Relaxed point defects in Mg2AgInSe4 (Pmn21)

Each is one defect in a periodic cell, named by the atoms that it adds and removes. Nearby atoms may have rearranged, and its site needn't be the most stable one. Unless it was free, the lattice is the bulk crystal's, which may come from another functional.

One Se vacancy (Ag8In8Mg16Se31), relaxed in r2SCAN:
63
Lattice="8.5811 7.2984 -6.9513 17.1621 0 -13.9027 -17.1621 -14.5969 0" pbc="T T T"
Se 12.79 -1.436 -18.241
Se 21.495 6.003 -18.236
Se 19.251 2.46 -17.999
In 9.257 -5.748 -17.387
In 16.972 1.203 -17.39
Mg 19.273 5.043 -17.393
Mg 10.729 -2.661 -17.286
Mg 2.244 -12.198 -15.182
Se 2.12 -9.689 -14.808
Se 17.167 1.265 -14.797
Se 4.299 -6.113 -14.71
Se 8.653 -5.915 -14.725
Se 10.78 -2.514 -14.705
Se 12.933 1.225 -14.648
In 4.294 -8.583 -13.908
Mg 6.455 -4.903 -13.943
In 12.91 -1.254 -13.887
Ag 8.563 -1.213 -13.928
Ag -0.089 -8.468 -13.79
Mg 15.086 2.446 -13.807
Mg 10.748 -4.909 -13.704
Se -1.8 -12.162 -11.258
Se 2.155 -4.848 -11.327
Se 6.355 -4.809 -11.345
Se 10.686 2.423 -11.271
Se 12.875 5.949 -11.322
Se 8.513 -1.183 -11.247
Se 4.229 -1.113 -11.25
Se 0.068 -8.575 -11.142
Ag -4.085 -13.313 -10.457
Mg -2.128 -9.768 -10.431
Ag 4.261 -6.21 -10.362
In 0.05 -6.058 -10.413
Mg 2.136 -2.407 -10.45
Mg 6.357 -2.366 -10.436
In 8.484 1.286 -10.423
Mg 10.703 4.868 -10.434
Se 2.178 -2.493 -7.851
Se 6.397 -2.465 -7.853
Se -6.43 -9.762 -7.844
Se -2.213 -9.765 -7.835
Se 0.027 -5.971 -7.802
Se 4.245 1.237 -7.769
Se 8.563 1.317 -7.815
Se -4.195 -6.119 -7.713
Mg -6.423 -12.193 -6.966
In 4.274 -1.248 -6.984
Ag 0.029 -1.139 -7.006
Mg 6.41 2.429 -6.96
In -4.327 -8.59 -6.896
Mg -2.11 -4.852 -6.877
Mg 2.187 -4.89 -6.909
Ag -8.565 -8.533 -6.763
Se -10.624 -12.084 -4.37
Se -2.322 -4.91 -4.295
Se -0.041 -1.246 -4.309
Se -8.493 -8.329 -4.154
Mg -10.615 -9.619 -3.471
Ag -5.108 -5.742 -3.529
Mg -2.17 -2.472 -3.48
Ag -12.684 -13.467 -3.441
Se -10.741 -9.765 -0.882
Se -2.135 -2.443 -0.889
